Relaxed structures: P2/c GdTaO4(010) on P2/c LuTaO4(010)

1 cell of GdTaO4(010) on 1 of LuTaO4(010), with [100] along [100]; the film is strained by −1.7% and −3.1% in the plane and +2.7% along its normal. The learned potential PET-MAD placed the film on the substrate, for up to three pairs of terminations. DFT then relaxed up to 6 Å on each side of the interface, with the rest of the substrate held and the rest of the film rigid, and the same atoms of each slab alone.

The interface (8 Gd, 8 Lu, 64 O and 16 Ta atoms), relaxed in r2SCAN+rVV10:
96
Lattice="5.0207 0 0 0.5282 5.1611 0 0 0 56" pbc="T T F"
O 3.636 0.193 6.541
O 1.648 2.394 6.541
Lu 5.413 3.873 7.503
Ta 2.639 1.291 7.628
O 1.308 0.048 8.39
O 3.975 2.532 8.392
O 1.597 2.609 9.205
O 4.214 5.131 9.206
Ta 2.906 3.87 9.896
Lu 0.132 1.291 10.255
O 4.074 3.035 11.077
O 1.737 4.706 11.075
O 3.833 0.47 11.963
O 1.452 2.11 11.963
Lu 0.396 3.871 12.774
Ta 2.642 1.29 13.153
O 3.954 2.581 13.864
O 1.859 5.16 13.864
O 3.689 0.001 14.58
O 1.595 2.58 14.58
Ta 2.906 3.871 15.291
Lu 0.132 1.29 15.67
O 4.097 3.051 16.481
O 1.716 4.691 16.481
O 3.833 0.47 17.337
O 1.452 2.11 17.337
Lu 0.396 3.871 18.148
Ta 2.642 1.29 18.526
O 3.954 2.581 19.237
O 1.859 5.16 19.237
O 3.689 0.001 19.953
O 1.595 2.58 19.953
Ta 2.906 3.871 20.664
Lu 0.132 1.29 21.043
O 4.097 3.051 21.854
O 1.716 4.691 21.854
O 3.831 0.469 22.704
O 1.454 2.112 22.704
Lu 0.396 3.871 23.525
Ta 2.643 1.291 23.888
O 1.331 0.011 24.605
O 3.955 2.569 24.605
O 1.585 2.593 25.319
O 4.229 5.149 25.319
Ta 2.907 3.871 26.028
Lu 0.132 1.291 26.41
O 4.074 3.035 27.216
O 1.74 4.707 27.216
O 3.819 0.521 28.106
O 1.467 2.061 28.106
Gd 0.397 3.871 28.963
Ta 2.643 1.291 29.331
O 1.348 0.043 30.098
O 3.938 2.539 30.098
O 1.6 2.62 30.763
O 4.214 5.123 30.763
Ta 2.907 3.871 31.513
Gd 0.133 1.291 31.919
O 4.066 3.097 32.744
O 1.749 4.646 32.744
O 3.809 0.518 33.716
O 1.478 2.064 33.716
Gd 0.397 3.871 34.526
Ta 2.643 1.291 34.947
O 1.348 0.005 35.668
O 3.939 2.576 35.669
O 1.612 2.585 36.384
O 4.203 5.157 36.383
Ta 2.907 3.871 37.105
Gd 0.133 1.29 37.526
O 4.073 3.098 38.337
O 1.742 4.644 38.337
O 3.809 0.518 39.322
O 1.478 2.064 39.322
Gd 0.397 3.871 40.133
Ta 2.643 1.291 40.554
O 1.348 0.005 41.275
O 3.939 2.576 41.275
O 1.612 2.585 41.991
O 4.203 5.157 41.99
Ta 2.907 3.871 42.712
Gd 0.133 1.29 43.133
O 4.073 3.098 43.944
O 1.742 4.644 43.943
O 3.81 0.492 44.887
O 1.475 2.089 44.889
Gd 0.397 3.872 45.713
Ta 2.643 1.29 46.085
O 1.349 0.036 46.801
O 3.938 2.544 46.802
O 1.575 2.643 47.593
O 4.241 5.098 47.591
Ta 2.906 3.873 48.359
Gd 0.132 1.292 48.548
O 3.878 2.807 49.496
O 1.939 4.943 49.497

The strained slab of P2/c GdTaO4(010) alone (8 Gd, 32 O and 8 Ta atoms), relaxed in r2SCAN+rVV10:
48
Lattice="5.0207 0 0 0.5282 5.1611 0 0 0 34.56" pbc="T T F"
O 3.594 0.24 6.542
O 1.691 2.342 6.542
Gd 0.396 3.871 7.465
Ta 2.642 1.291 7.703
O 1.305 0.064 8.47
O 3.98 2.518 8.471
O 1.617 2.619 9.247
O 4.196 5.123 9.247
Ta 2.906 3.871 9.97
Gd 0.132 1.291 10.354
O 4.058 3.078 11.184
O 1.755 4.664 11.184
O 3.808 0.518 12.166
O 1.477 2.064 12.166
Gd 0.396 3.871 12.977
Ta 2.642 1.29 13.398
O 1.347 0.004 14.119
O 3.938 2.576 14.119
O 1.611 2.585 14.835
O 4.202 5.156 14.834
Ta 2.907 3.871 15.555
Gd 0.132 1.29 15.976
O 4.072 3.098 16.787
O 1.741 4.644 16.787
O 3.808 0.518 17.773
O 1.477 2.064 17.773
Gd 0.396 3.871 18.583
Ta 2.642 1.29 19.004
O 1.347 0.004 19.725
O 3.938 2.576 19.726
O 1.611 2.585 20.441
O 4.202 5.156 20.44
Ta 2.907 3.871 21.162
Gd 0.132 1.29 21.583
O 4.072 3.098 22.394
O 1.741 4.644 22.393
O 3.809 0.492 23.337
O 1.474 2.088 23.339
Gd 0.396 3.872 24.163
Ta 2.642 1.29 24.535
O 1.348 0.036 25.251
O 3.937 2.544 25.252
O 1.574 2.643 26.043
O 4.241 5.098 26.041
Ta 2.905 3.872 26.81
Gd 5.152 1.292 26.998
O 3.877 2.807 27.946
O 1.938 4.943 27.947
